Relaxed surfaces of C2SO4F4 (P21/c)

Miller indices refer to the conventional cell with roughly a = 11.0 Å, b = 6.5 Å, c = 8.9 Å, beta = 104.8°. A slab's termination, or an adsorbate's site, needn't be the most stable one. Unless it was free, the lattice is the bulk crystal's, which may come from another functional.

A (100) slab (16 C, 32 F, 32 O and 8 S atoms), relaxed in r2SCAN+rVV10:
88
Lattice="6.29 0 0 0 8.6092 0 0 0 33.2969" pbc="T T F"
F 2 3.836 6.805
F 1.145 8.14 6.805
O 4.915 3.889 7.685
O 4.52 8.193 7.685
F 0.661 1.402 7.79
F 2.484 5.707 7.79
C 0.853 0.105 7.964
C 2.292 4.41 7.964
S 3.854 3.61 8.584
S 5.581 7.915 8.584
F 1.327 4.198 8.836
F 1.818 8.503 8.836
O 3.536 2.3 9.035
O 5.899 6.604 9.035
O 5.504 0.324 9.877
O 3.931 4.629 9.877
C 4.534 0.101 10.79
O 5.734 3.566 10.772
C 4.901 4.406 10.79
O 3.701 7.871 10.772
F 1.629 1.551 11.194
F 1.516 5.856 11.194
F 4.67 1.011 11.724
F 4.765 5.316 11.724
C 1.765 2.463 12.127
O 2.602 3.298 12.148
C 1.38 6.767 12.127
O 0.543 7.603 12.148
O 0.789 2.249 13.035
O 2.356 6.553 13.035
O 2.756 0.27 13.888
O 0.389 4.574 13.888
F 4.494 2.639 14.111
F 4.941 6.943 14.111
S 0.725 3.265 14.33
S 2.42 7.57 14.33
C 5.47 2.454 14.977
C 3.965 6.758 14.977
F 5.682 1.164 15.172
O 1.806 2.995 15.208
F 3.753 5.469 15.172
O 1.339 7.299 15.208
F 5.183 3.05 16.127
F 4.252 7.355 16.127
F 2.038 0.781 17.17
F 1.107 5.085 17.17
O 4.951 0.836 18.089
F 2.537 2.666 18.125
O 4.484 5.141 18.089
F 0.608 6.971 18.125
C 2.325 1.377 18.32
C 0.82 5.682 18.32
S 3.87 0.565 18.967
S 5.565 4.87 18.967
F 1.349 1.192 19.186
F 1.796 5.497 19.186
O 5.901 3.561 19.409
O 3.534 7.865 19.409
O 3.934 1.582 20.262
O 5.501 5.887 20.262
O 5.747 0.532 21.149
O 3.688 4.837 21.149
C 4.91 1.368 21.169
C 4.525 5.672 21.169
F 1.525 2.819 21.573
F 1.62 7.124 21.573
F 4.774 2.279 22.103
F 4.661 6.584 22.103
O 2.589 0.265 22.525
C 1.389 3.729 22.507
O 0.556 4.569 22.525
C 1.756 8.034 22.507
O 2.359 3.506 23.42
O 0.786 7.811 23.42
O 0.391 1.531 24.262
O 2.754 5.836 24.262
F 4.963 3.937 24.461
F 4.472 8.242 24.461
S 0.709 0.221 24.713
S 2.436 4.525 24.713
C 3.998 3.725 25.333
C 5.437 8.03 25.333
F 3.806 2.428 25.507
F 5.629 6.733 25.507
O 1.375 4.246 25.612
O 1.77 8.551 25.612
F 4.29 4.3 26.492
F 5.145 8.604 26.492

A (001) slab (16 C, 32 F, 32 O and 8 S atoms), relaxed in r2SCAN+rVV10:
88
Lattice="6.29 0 0 0 10.7993 0 0 0 29.7653" pbc="T T F"
F 1.599 0.384 6.752
O 5.823 2.583 6.889
F 3.712 7.129 7.553
F 1.179 5.091 7.68
O 2.321 9.528 7.899
C 1.419 10.539 7.876
S 5.558 3.392 8.023
O 4.521 4.36 8.073
O 3.732 1.215 8.617
F 1.8 3.25 8.646
C 0.862 4.175 8.586
F 4.906 8.633 8.559
C 3.938 7.744 8.698
O 0.596 10.784 8.689
O 1.309 7.689 9.267
S 2.391 8.608 9.269
C 4.552 1.48 9.427
O 5.483 2.451 9.381
F 4.252 6.868 9.64
F 0.696 4.744 9.768
O 2.722 9.424 10.384
F 4.704 0.856 10.573
F 1.62 1.542 10.937
O 3.516 3.802 11.04
F 5.688 8.403 11.678
F 2.036 6.393 11.857
C 1.762 0.898 12.069
O 0.786 10.765 12.12
S 3.862 4.603 12.163
O 4.945 5.519 12.163
O 5.746 2.511 12.763
F 1.343 4.586 12.836
C 2.323 5.463 12.759
F 4.494 9.831 12.792
O 2.604 1.107 12.874
C 5.474 8.952 12.861
O 1.81 8.889 13.438
O 3.929 3.658 13.511
S 0.727 9.805 13.457
C 4.905 2.728 13.567
F 5.189 8.016 13.757
F 2.541 6.021 13.937
O 0.391 10.593 14.592
F 4.766 2.09 14.704
F 1.524 2.737 15.061
O 5.899 5.034 15.173
F 3.749 9.605 15.829
F 1.101 7.61 16.008
C 1.385 2.1 16.199
O 2.361 1.169 16.254
S 5.563 5.821 16.308
O 4.48 6.738 16.327
F 4.947 0.242 16.929
O 3.686 3.721 16.891
C 0.816 6.674 16.904
O 0.544 2.316 17.003
F 1.796 5.796 16.973
C 3.967 10.164 17.006
S 2.428 0.224 17.603
O 5.504 4.862 17.645
O 1.345 10.108 17.603
C 4.528 3.93 17.696
F 4.254 9.233 17.908
F 0.602 7.224 18.087
O 2.774 1.025 18.725
F 4.67 3.286 18.828
F 1.586 3.971 19.192
O 3.568 6.203 19.381
F 5.594 0.083 19.997
F 2.038 8.758 20.125
C 1.738 3.347 20.339
O 0.807 2.376 20.384
S 3.899 7.019 20.496
O 4.981 7.937 20.499
F 4.49 1.577 21.12
O 2.558 3.613 21.149
O 5.694 4.843 21.076
C 2.352 7.883 21.067
C 5.428 0.652 21.18
F 1.384 6.994 21.206
O 1.769 0.467 21.693
S 0.732 1.436 21.743
C 4.871 5.087 21.89
O 3.969 6.099 21.866
F 5.111 10.536 22.085
F 2.578 8.498 22.212
O 0.467 2.244 22.877
F 4.691 4.443 23.013

A (11-1) slab (24 C, 48 F, 48 O and 12 S atoms), relaxed in r2SCAN+rVV10:
132
Lattice="10.6622 0 0 4.5068 10.8766 0 0 0 29.1307" pbc="T T F"
O 7.937 9.901 6.83
C 8.106 10.299 7.925
F 3.644 4.199 8.12
O 11.149 4.251 8.101
F 4.253 0.523 8.248
F 5.574 3.213 8.216
F 13.335 8.404 8.32
O 5.623 8.533 8.338
F 5.438 5.363 8.476
O 1.331 1.125 8.614
F 10.019 0.117 8.695
C 4.834 4.202 8.688
O 7.756 7.273 8.676
C 10.824 1.15 8.785
O 10.466 8.847 8.783
S 6.863 8.328 8.998
O 10.05 2.222 9.073
O 7.693 9.745 9.093
F 8.295 4.38 9.16
S 10.819 3.662 9.347
F 12.576 6.609 9.268
C 12.882 7.888 9.443
S 11.294 8.735 9.931
C 9.279 4.448 10.039
O 12.054 10.19 10.173
F 9.584 5.71 10.296
O 3.836 2.613 10.392
O 11.744 3.514 10.418
F 13.774 8.016 10.409
S 4.658 4.032 10.534
C 6.795 0.321 10.664
F 7.588 1.361 10.794
C 6.544 8.32 10.828
O 5.64 0.312 10.916
O 3.793 5.053 11.004
O 5.939 3.774 11.094
F 5.877 7.202 11.096
F 5.808 9.369 11.142
F 2.739 0.959 11.196
F 8.948 3.822 11.152
O 10.857 8.212 11.175
C 3.397 2.039 11.535
F 7.683 8.338 11.499
O 10.301 0.701 11.604
O 3.558 2.424 12.642
C 10.498 1.055 12.716
O 7.602 5.687 12.977
F 10.675 5.707 12.964
F 11.148 2.14 13.06
O 12.501 10.208 13.112
F 12.553 4.641 13.162
F 12.51 6.802 13.342
O 3.94 8.869 13.291
F 9.576 9.872 13.296
F 6.235 1.694 13.586
O 8.237 2.641 13.55
C 11.848 5.676 13.571
C 7.066 2.701 13.706
F 4.683 5.993 13.744
S 13.757 9.925 13.717
O 6.727 10.379 13.75
O 10.121 0.44 13.857
O 6.33 3.788 14.02
S 7.142 5.208 14.231
F 8.779 8.105 14.267
C 9.115 9.379 14.427
C 5.584 6.111 14.704
F 5.92 7.384 14.863
S 7.557 10.281 14.9
O 3.863 0.825 15.11
O 10.733 4.173 15.273
C 3.127 1.911 15.425
O 7.972 5.11 15.381
S 11.604 5.564 15.413
F 10.016 9.497 15.386
F 3.958 2.919 15.545
O 1.955 1.971 15.581
C 13.514 9.814 15.56
F 5.123 5.617 15.834
O 10.759 6.621 15.839
F 12.851 8.687 15.788
O 2.198 5.281 16.018
F 12.808 10.848 15.968
F 9.707 2.472 16.071
O 7.097 9.802 16.154
F 14.687 9.782 16.167
C 10.357 3.558 16.415
O 6.634 2.189 16.488
O 10.553 3.911 17.526
C 6.795 2.574 17.596
F 7.016 7.151 17.631
F 7.453 3.654 17.934
F 1.244 0.79 17.979
O 4.253 0.839 18.037
F 8.891 6.12 17.988
O 3.842 7.278 17.956
F 8.822 8.287 18.035
O 10.906 10.436 18.127
O 4.553 4.3 18.214
F 2.604 3.251 18.337
C 8.155 7.169 18.302
C 3.397 4.292 18.467
S 5.534 0.581 18.597
O 9.111 1.098 18.713
O 6.356 2 18.738
F 11.588 7.473 18.722
F 5.115 9.779 18.835
O 2.645 5.299 18.957
C 0.914 0.164 19.092
S 3.405 6.754 19.2
C 12.479 7.601 19.687
S 10.035 0.951 19.783
F 12.785 8.881 19.862
F 1.897 0.233 19.971
O 7.006 5.745 20.038
O 10.804 2.39 20.058
S 7.836 7.161 20.133
C 10.03 3.463 20.346
O 4.233 6.642 20.348
C 5.358 0.41 20.442
F 10.836 4.496 20.435
O 8.862 3.488 20.517
O 6.943 8.216 20.455
F 9.261 10.126 20.655
O 9.076 6.957 20.793
F 12.027 7.085 20.811
F 4.618 1.399 20.915
F 5.939 4.09 20.882
F 6.548 0.413 21.011
O 9.705 0.361 21.03
C 6.593 5.19 21.206
O 6.762 5.588 22.3

A (111) slab (24 C, 48 F, 48 O and 12 S atoms), relaxed in r2SCAN+rVV10:
132
Lattice="10.6622 0 0 1.266 12.4333 0 0 0 28.5214" pbc="T T F"
F 7.486 8.536 6.794
O 9.495 9.195 7.47
C 8.331 9.094 7.627
F 1.859 2.677 7.919
O 7.758 3.451 8.11
O 7.593 9.559 8.673
F 2.605 4.533 8.759
O 5.613 4.547 8.793
F 3.076 10.985 8.787
C 2.169 3.318 9.037
O 7.898 6.596 8.961
F 10.917 7.217 8.968
S 6.837 3.894 9.093
O 10.429 4.416 9.448
O 8.802 11.604 9.463
F 5.801 1.585 9.599
F 3.086 2.639 9.706
O 1.442 8.838 9.706
F 1.198 11.639 9.653
S 8.418 10.305 9.886
C 2.409 11.189 9.91
S 0.603 3.432 10.038
C 8.046 5.996 9.97
C 0.925 7.624 10.015
C 6.476 2.504 10.277
O 7.647 4.742 10.26
F 5.942 11.08 10.324
O 10.828 2.123 10.366
O 9.314 9.388 10.502
F 7.602 1.991 10.742
F 3.069 12.049 10.676
S 2.297 9.608 10.889
F 3.796 5.842 11.026
F 8.66 6.458 11.037
O 1.065 7.017 11.021
O 3.589 9.018 10.966
C 6.899 10.421 10.957
F 5.737 2.967 11.268
O 1.397 4.094 11.323
F 6.497 9.205 11.266
O 5.781 6.511 11.749
C 4.613 6.395 11.891
O 1.474 9.842 12.02
F 7.254 11.079 12.052
F 10.102 12.18 12.202
O 3.963 0.876 12.25
C 0.647 4.471 12.38
O 10.142 4.343 12.522
O 3.862 6.804 12.938
F 9.572 1.62 13.014
F 10.091 8.006 13.053
O 1.851 1.846 13.167
F 7.231 4.389 13.203
C 9.156 0.406 13.309
S 3.109 1.206 13.335
O 4.14 3.898 13.302
F 1.46 5.012 13.256
O 6.735 1.473 13.711
F 3.462 11.257 13.669
O 5.072 8.819 13.818
F 8.217 8.835 13.763
O 8.284 6.066 14.014
F 11.35 12.177 13.976
C 9.389 8.338 14.117
S 4.656 7.516 14.196
S 7.598 0.525 14.326
C 4.35 3.249 14.268
C 7.904 4.791 14.253
C 4.132 12.136 14.404
O 3.97 1.975 14.507
F 2.17 8.297 14.545
O 8.448 11.656 14.703
O 5.519 6.568 14.81
F 5.303 11.639 14.758
F 10.058 9.217 14.852
O 8.115 4.143 15.22
S 9.145 6.835 15.186
C 3.099 7.635 15.212
F 10.794 3.029 15.266
F 5.023 3.652 15.318
O 10.404 6.195 15.355
F 2.163 0.035 15.468
F 2.682 6.421 15.507
O 8.392 1.236 15.583
O 2.113 3.698 16
C 0.945 3.57 16.141
O 8.291 7.164 16.271
F 3.419 8.294 16.32
F 6.266 9.395 16.469
O 1.384 10.632 16.501
C 7.641 1.646 16.631
O 6.473 1.53 16.772
O 10.857 3.947 17.199
F 6.517 5.073 17.253
F 7.023 11.269 17.255
O 0.528 1.023 17.5
F 3.594 1.583 17.484
F 8.458 2.199 17.495
C 6.622 10.054 17.564
S 11.223 10.866 17.632
O 9.932 11.456 17.555
F 4.652 6.05 17.779
F 10.451 8.425 17.845
O 4.206 11.086 18.02
C 5.778 5.537 18.244
O 1.426 5.918 18.156
F 7.578 9.395 18.198
O 4.608 3.299 18.261
C 0.667 0.417 18.507
S 0.989 4.608 18.484
C 4.208 2.045 18.552
C 11.112 9.285 18.611
S 5.102 10.169 18.635
F 9.169 5.401 18.815
O 1.416 11.636 18.816
F 6.453 6.456 18.922
F 1.66 8.835 18.869
O 1.826 3.625 19.074
O 4.718 8.87 19.058
S 5.417 4.147 19.429
C 10.085 4.722 19.484
F 1.338 0.824 19.553
O 4.356 1.445 19.56
O 6.641 3.493 19.729
F 10.444 9.49 19.734
F 9.65 3.508 19.763
O 5.927 10.915 19.848
O 4.496 4.59 20.411
F 10.396 5.364 20.603
C 5.189 11.38 20.894
O 4.025 11.279 21.052
F 6.034 11.938 21.728

A (101) slab (16 C, 32 F, 32 O and 8 S atoms), relaxed in r2SCAN+rVV10:
88
Lattice="6.29 0 0 0 15.5844 0 0 0 28.6548" pbc="T T F"
F 1.171 11.298 6.794
O 5.756 8.783 7.431
O 4.502 10.948 7.528
S 5.523 10.071 7.977
C 0.85 10.995 8.042
F 1.575 6.817 8.521
F 1.772 10.216 8.576
F 0.711 12.101 8.756
O 3.715 8.514 9.649
O 5.46 9.976 9.632
F 1.976 14.621 9.663
C 1.404 6.872 9.815
C 4.536 9.174 10.188
O 3.521 12.007 10.333
O 2.311 6.029 10.371
O 0.585 7.511 10.38
O 4.897 14.096 10.361
S 3.838 13.29 10.853
C 2.272 14.294 10.913
F 3.658 3.782 11.366
F 4.892 5.565 11.384
F 1.604 10.027 11.429
F 1.311 13.559 11.434
F 4.694 9.252 11.492
F 2.461 15.389 11.632
C 3.914 4.916 11.99
S 2.388 5.984 12.017
F 1.139 2.246 12.544
O 1.296 5.226 12.515
O 2.748 7.261 12.524
O 5.716 11.814 12.473
O 3.919 13.21 12.498
C 1.744 10.088 12.73
C 4.883 12.434 13.038
O 4.524 1.683 13.247
O 5.927 15.199 13.223
F 4.236 4.683 13.255
O 0.777 9.312 13.269
O 2.578 10.703 13.301
S 5.594 0.894 13.744
C 0.853 1.925 13.799
F 5.645 7.11 14.144
F 1.829 1.211 14.321
F 4.461 8.918 14.334
F 4.741 12.496 14.341
F 1.549 13.218 14.314
F 0.645 3.019 14.511
C 5.437 8.204 14.856
S 0.696 9.235 14.91
O 5.513 0.817 15.385
F 2.054 5.446 15.4
O 1.766 8.446 15.408
O 0.363 10.514 15.432
O 3.713 15.011 15.354
C 1.407 13.279 15.617
C 4.546 0.041 15.925
O 3.542 2.868 16.131
O 4.994 4.903 16.14
F 5.151 7.883 16.111
O 2.371 12.504 16.157
O 0.574 13.9 16.182
S 3.902 4.146 16.637
C 2.376 5.213 16.664
F 3.829 10.324 17.023
F 4.686 0.103 17.226
F 1.596 0.877 17.163
F 4.979 12.155 17.221
F 1.398 4.565 17.271
F 2.632 6.348 17.289
C 4.018 11.42 17.742
S 2.452 12.424 17.802
O 5.705 2.618 18.275
O 3.979 4.101 18.284
O 1.393 11.618 18.294
O 2.769 13.707 18.322
C 1.754 0.956 18.467
C 4.886 3.257 18.839
O 0.83 0.154 19.023
O 2.575 1.615 19.006
F 4.314 11.093 18.992
F 5.579 13.613 19.899
F 4.715 3.313 20.134
F 4.518 15.497 20.079
C 5.44 14.719 20.612
S 0.767 0.058 20.677
O 1.788 14.766 21.127
O 0.534 1.346 21.223
F 5.119 14.416 21.861

A (011) slab (24 C, 48 F, 48 O and 12 S atoms), relaxed in r2SCAN+rVV10:
132
Lattice="10.6622 0 0 -2.4447 10.519 0 0 0 30.9786" pbc="T T F"
F 7.615 10.04 6.787
O 1.363 0.457 7.22
C 0.194 0.391 7.363
F 5.496 2.459 7.725
O 10.063 1.204 8.11
O 0.467 3.465 8.142
F 3.6 3.382 8.231
C 4.814 3.096 8.66
S 0.153 2.376 8.994
F 5.448 4.21 9.006
F 8.29 3.094 9.148
O 3.853 0.867 9.437
F 0.211 9.612 9.43
O 7.871 9.17 9.607
O 1.09 1.787 9.889
O 7.738 5.97 9.926
C 9.272 2.753 9.964
S 4.711 2.055 10.201
C 0.889 10.409 10.216
F 1.906 4.957 10.306
F 2.618 7.004 10.252
O 5.59 7.198 10.286
O 6.003 1.545 10.506
F 8.941 1.687 10.667
S 6.844 6.713 10.74
F 9.568 3.761 10.772
C 8.044 8.986 10.762
O -0.215 7.159 10.948
C 2.207 6.024 11.035
O 3.892 2.731 11.141
O 1.03 10.266 11.382
O 7.67 7.923 11.501
F -1.993 9.813 11.571
F 3.772 9.168 11.802
F 3.137 5.719 11.922
S 0.637 6.535 11.897
F 5.915 4.696 12.046
O 5.769 10.035 12.218
C 6.572 5.811 12.345
C 4.599 10.005 12.383
F 1.822 1.514 12.801
O 0.218 5.484 12.754
O 1.415 7.692 12.776
F 7.73 5.518 12.91
F 5.845 6.564 13.146
O 6.3 0.29 13.175
F -0.061 2.521 13.181
O 7.498 2.492 13.161
C 0.657 8.457 13.592
C 1.126 2.214 13.673
O -0.512 8.395 13.763
S 7.097 1.449 14.035
F 1.784 3.318 14.004
F 4.608 2.295 14.074
F 1.465 9.301 14.186
F 7.24 8.708 14.393
O 0.073 0.053 14.461
O 4.167 8.272 14.631
O 3.962 5.136 14.849
C 5.546 1.949 14.936
O 7.973 0.834 14.971
S 0.925 1.229 15.239
C 7.897 9.509 15.195
F 8.828 4.085 15.279
F -1.105 6.128 15.296
O 1.839 6.352 15.362
O 2.198 0.718 15.616
F 5.142 0.941 15.683
F 5.871 2.984 15.7
S 3.111 5.841 15.74
C 4.357 8.08 15.783
C 9.153 5.12 16.042
O 6.726 6.235 16.008
O 0.075 1.933 16.129
O 8.088 9.316 16.347
O 3.964 7.017 16.517
F 5.014 8.881 16.586
F 0.127 8.287 16.792
F -0.571 4.775 16.905
S 7.602 5.621 16.944
F 2.253 3.751 16.975
O 2.104 9.194 17.216
C 2.911 4.855 17.305
C 0.935 9.132 17.387
F 8.854 0.505 17.832
F 4.098 4.549 17.798
O 7.2 4.577 17.817
O 8.399 6.78 17.803
F 6.969 1.552 18.068
O 3.819 1.585 18.225
F 2.215 5.555 18.177
O 0.177 9.897 18.202
C 8.127 1.259 18.634
C 7.655 7.583 18.595
O 6.485 7.554 18.761
F 8.784 2.373 18.933
S 3.4 0.535 19.082
F 0.9 1.35 19.056
F 8.482 8.42 19.177
F 3.585 7.775 19.407
O 4.585 9.665 19.477
O 0.562 7.322 19.596
O 0.145 4.338 19.838
C 1.83 1.045 19.943
O 1.807 10.429 20.031
S 7.855 0.357 20.239
F 5.131 3.308 20.207
C 4.21 8.602 20.216
F 5.758 5.382 20.312
O 8.696 5.524 20.473
F 1.418 0.065 20.727
F 2.131 2.113 20.672
O 6.665 10.39 20.693
S -0.674 5.015 20.778
C 0.703 7.179 20.762
C 5.427 4.316 21.014
O 6.961 1.099 21.052
O 2.947 5.283 21.09
O 4.383 8.419 21.371
O 0.184 6.202 21.541
F 1.381 7.976 21.549
F 6.409 3.975 21.83
F 9.251 2.859 21.972
S 3.884 4.694 21.985
C -0.777 3.973 22.319
F 0.437 3.687 22.747
O 3.57 3.604 22.837
O 4.636 5.865 22.868
F 9.203 4.61 23.253
C 3.843 6.678 23.615
O 2.674 6.613 23.759
F 4.639 7.548 24.192

A (10-1) slab (16 C, 32 F, 32 O and 8 S atoms), relaxed in r2SCAN+rVV10:
88
Lattice="6.29 0 0 0 11.7733 0 0 0 28.6902" pbc="T T F"
F 5.654 6.51 6.771
O 5.89 1.808 6.903
O 3.56 11.383 7.212
C 4.441 10.955 7.867
F 5.181 4.81 8.032
C 5.488 6.097 8.014
S 5.515 1.49 8.233
F 4.588 9.679 8.194
O 1.842 5.638 8.275
O 5.489 11.612 8.407
F 4.544 6.801 8.612
O 0.859 7.907 8.67
F 1.721 0.977 8.835
O 4.395 2.058 8.895
S 0.787 6.281 8.971
F 1.586 9.886 9.035
C 0.711 1.65 9.342
F 1 2.946 9.392
C 1.76 8.632 9.373
O 2.579 8.232 10.126
O 0.5 6.058 10.345
F 0.421 1.203 10.553
F 3.746 4.454 10.581
O 3.634 11.378 10.694
O 5.755 9.216 10.944
C 4.935 8.813 11.696
F 4.277 2.733 11.796
C 3.988 4.027 11.808
F 4.796 7.558 12.056
S 3.92 11.143 12.066
O 1.372 3.568 12.242
F 4.978 4.71 12.348
O 3.99 9.519 12.348
F 1.386 10.637 12.415
O 2.395 5.841 12.561
O 4.972 0.016 12.766
F 1.548 7.791 12.804
S 2.467 4.222 12.863
F 2.042 0.833 13.047
C 2.336 11.313 13.03
C 1.416 6.539 13.173
O 0.578 6.127 13.901
O 2.834 4.011 14.22
F 2.504 10.867 14.262
F 5.649 2.476 14.428
O 5.979 9.332 14.47
O 3.723 7.216 14.789
C 4.561 6.804 15.517
F 5.187 0.737 15.644
C 5.481 2.03 15.66
S 5.612 9.121 15.827
O 1.827 1.554 15.924
F 4.693 5.553 15.886
O 5.54 7.503 16.129
F 4.531 2.706 16.275
O 0.845 3.825 16.342
F 1.833 8.633 16.342
O 4.517 9.776 16.448
S 0.775 2.2 16.624
F 1.651 5.785 16.635
C 0.843 9.317 16.882
F 1.132 10.61 16.894
C 1.79 4.53 16.994
O 2.61 4.127 17.747
O 0.489 1.965 17.996
F 3.566 0.367 18.137
F 0.601 8.889 18.109
O 3.645 7.285 18.345
O 5.724 5.111 18.564
C 4.905 4.712 19.317
F 4.145 10.397 19.298
C 3.856 11.693 19.348
F 4.731 3.457 19.655
S 3.932 7.062 19.719
O 1.25 11.285 19.795
F 4.866 0.592 19.855
O 4.004 5.436 20.02
F 1.399 6.542 20.079
O 2.344 1.731 20.283
O 4.987 7.705 20.416
S 2.37 0.08 20.457
F 1.443 3.664 20.496
C 2.343 7.246 20.676
F 2.036 8.533 20.658
C 1.296 2.388 20.823
O 0.415 1.96 21.478
O 2.745 11.535 21.787
F 2.509 6.833 21.919

A (110) slab (16 C, 32 F, 32 O and 8 S atoms), relaxed in r2SCAN+rVV10:
88
Lattice="8.6092 0 0 -3.0277 12.1253 0 0 0 25.7108" pbc="T T F"
F 3.846 3.692 6.867
F 4.445 5.752 7.191
F 5.412 0.195 7.469
C 4.471 4.527 7.688
F 5.717 4.132 7.869
O -1.047 9.364 8.257
F 5.871 7.955 8.543
F 1.431 7.87 8.733
C 5.381 0.254 8.789
C -1.853 8.843 8.941
O 2.254 9.839 8.882
O 4.551 10.824 8.855
O 2.298 5.137 9.132
F 4.137 0.232 9.221
F 5.995 1.354 9.207
S 3.543 4.474 9.3
C 2.4 8.557 9.286
O -0.287 3.214 9.381
S 3.301 10.95 9.519
O 3.669 3.172 9.849
O 4.608 5.503 10.021
O 3.246 8.111 9.982
O -0.736 6.317 10.146
O -2.063 9.031 10.269
O -1.415 11.431 10.609
S -0.645 3.494 10.724
C 0.083 5.947 10.915
O 3.162 11 10.93
O 0.252 9.619 11.041
S -1.081 10.116 11.021
O 6.625 3.724 11.145
O 0.332 4.682 11.319
C 4.398 5.788 11.325
F 0.94 6.722 11.538
F 8.115 1.063 11.558
F 1.398 2.125 11.649
F 5.337 6.629 11.691
C 0.097 2.213 11.852
O 3.545 5.37 12.029
F 3.83 0.589 12.168
F 2.709 8.651 12.608
F 5.458 10.004 12.636
F 4.165 2.671 12.684
C -1.851 9.778 12.682
C 4.404 1.421 13.028
F -1.611 8.527 13.027
F 5.705 1.195 13.075
F -0.155 2.548 13.103
F -1.276 10.609 13.543
O -0.991 5.828 13.682
C 2.457 8.986 13.859
F 5.826 4.57 14.02
F 1.156 9.073 14.061
F 1.614 4.477 14.173
F 3.048 10.135 14.153
C 6.765 5.411 14.386
O 2.222 6.517 14.392
O 4.538 7.474 14.566
S 3.635 1.083 14.689
O 2.301 1.579 14.67
O 8.001 0.198 14.781
C 2.471 5.252 14.796
S 3.199 7.705 14.987
O 0.941 11.893 15.102
O 4.617 2.168 15.442
O 3.29 4.882 15.565
O -0.692 3.088 15.729
O 6.555 5.696 15.69
O -1.115 8.027 15.862
S 7.862 0.248 16.192
O 2.841 7.984 16.33
C 0.154 2.642 16.425
S -0.989 6.725 16.411
F 5.168 9.845 16.504
F -1.584 10.967 16.49
O 0.256 6.061 16.578
O 0.3 1.36 16.829
C 4.407 2.356 16.77
O 6.612 0.375 16.856
C 5.782 10.945 16.922
F 1.123 3.329 16.978
F 5.292 3.243 17.168
O 3.601 1.835 17.454
F 5.446 7.067 17.842
C 6.692 6.671 18.023
F 5.751 11.004 18.242
F 6.718 5.446 18.52
F -1.292 7.506 18.844

A (10-2) slab (24 C, 48 F, 48 O and 12 S atoms), relaxed in r2SCAN+rVV10:
132
Lattice="6.29 0 0 0 20.8891 0 0 0 27.5495" pbc="T T F"
F 5.707 6.689 6.757
F 3.728 17.133 6.757
F 1.565 0.279 7.619
F 1.58 10.724 7.619
O 0.854 8.75 8.016
O 2.291 19.195 8.016
C 5.51 6.806 8.059
C 3.926 17.251 8.059
F 4.558 7.69 8.3
F 4.877 18.134 8.3
C 1.758 9.686 8.396
C 1.387 20.131 8.396
O 1.858 6.509 8.503
O 1.287 16.953 8.503
O 5.791 2.293 8.636
F 5.189 5.632 8.578
O 3.644 12.738 8.636
F 4.246 16.076 8.578
S 0.789 7.354 8.899
S 2.356 17.799 8.899
O 2.583 9.588 9.238
O 0.562 20.032 9.238
O 3.664 0.338 9.669
O 5.771 10.782 9.669
S 5.493 2.561 9.996
S 3.942 13.006 9.996
O 0.481 7.653 10.253
O 2.664 18.097 10.253
O 4.427 3.401 10.414
F 1.07 4.291 10.401
O 5.008 13.846 10.414
F 2.075 14.736 10.401
C 4.491 0.248 10.512
C 4.944 10.692 10.512
F 1.73 2.231 10.562
F 1.415 12.675 10.562
O 5.435 1.145 10.848
O 4 11.589 10.848
C 0.769 3.082 10.86
C 2.376 13.526 10.86
F 3.816 6.262 11.073
F 5.619 16.707 11.073
F 4.798 9.66 11.312
F 4.637 20.104 11.312
F 1.571 10.161 11.941
F 1.574 20.606 11.941
F 0.576 3.125 12.167
F 2.569 13.57 12.167
C 4.019 6.302 12.379
O 2.393 8.239 12.396
C 5.416 16.746 12.379
O 0.752 18.683 12.396
F 4.986 7.149 12.67
C 1.429 9.123 12.73
F 4.449 17.593 12.67
C 1.716 19.567 12.73
F 4.316 5.093 12.835
F 5.119 15.538 12.835
O 3.505 1.755 12.944
O 1.391 5.986 12.861
O 5.93 12.199 12.944
O 1.754 16.43 12.861
S 2.462 6.831 13.25
S 0.683 17.275 13.25
O 0.595 9.006 13.56
O 2.55 19.45 13.56
O 3.74 10.305 13.989
O 5.695 20.749 13.989
S 3.828 2.035 14.3
S 5.607 12.48 14.3
O 2.785 7.111 14.605
O 0.36 17.556 14.605
O 4.899 2.88 14.689
F 1.974 3.773 14.715
O 4.536 13.325 14.689
F 1.171 14.217 14.715
C 4.574 10.188 14.82
C 4.861 20.632 14.82
F 1.304 1.717 14.879
F 1.841 12.161 14.879
O 3.897 0.627 15.154
C 2.271 2.564 15.171
O 5.538 11.071 15.154
C 0.874 13.009 15.171
F 5.714 5.741 15.383
F 3.721 16.185 15.383
F 4.716 9.149 15.608
F 4.719 19.594 15.608
F 1.653 9.651 16.238
F 1.492 20.095 16.238
F 2.474 2.604 16.476
F 0.671 13.048 16.476
C 5.521 5.784 16.69
O 0.855 7.721 16.701
C 3.914 16.229 16.69
O 2.29 18.166 16.701
F 4.56 6.635 16.988
C 1.799 8.618 17.037
F 4.875 17.08 16.988
C 1.346 19.063 17.037
F 5.22 4.575 17.148
O 1.863 5.465 17.135
F 4.215 15.019 17.148
O 1.282 15.909 17.135
O 5.809 1.213 17.297
O 3.626 11.658 17.297
S 0.797 6.304 17.553
S 2.348 16.749 17.553
O 2.626 8.528 17.88
O 0.519 18.973 17.88
O 5.728 9.722 18.311
O 3.707 20.167 18.311
S 5.501 1.512 18.651
S 3.934 11.956 18.651
O 0.499 6.573 18.914
O 2.646 17.017 18.914
O 4.432 2.357 19.046
F 1.101 3.234 18.972
O 5.003 12.802 19.046
F 2.044 13.679 18.972
F 1.732 1.176 19.25
C 4.903 9.624 19.153
F 1.413 11.621 19.25
C 4.532 20.069 19.153
O 5.436 0.116 19.534
C 0.781 2.06 19.491
O 3.999 10.56 19.534
C 2.364 12.504 19.491
F 4.725 8.587 19.931
F 4.71 19.031 19.931
F 0.583 2.177 20.793
F 2.562 12.621 20.793
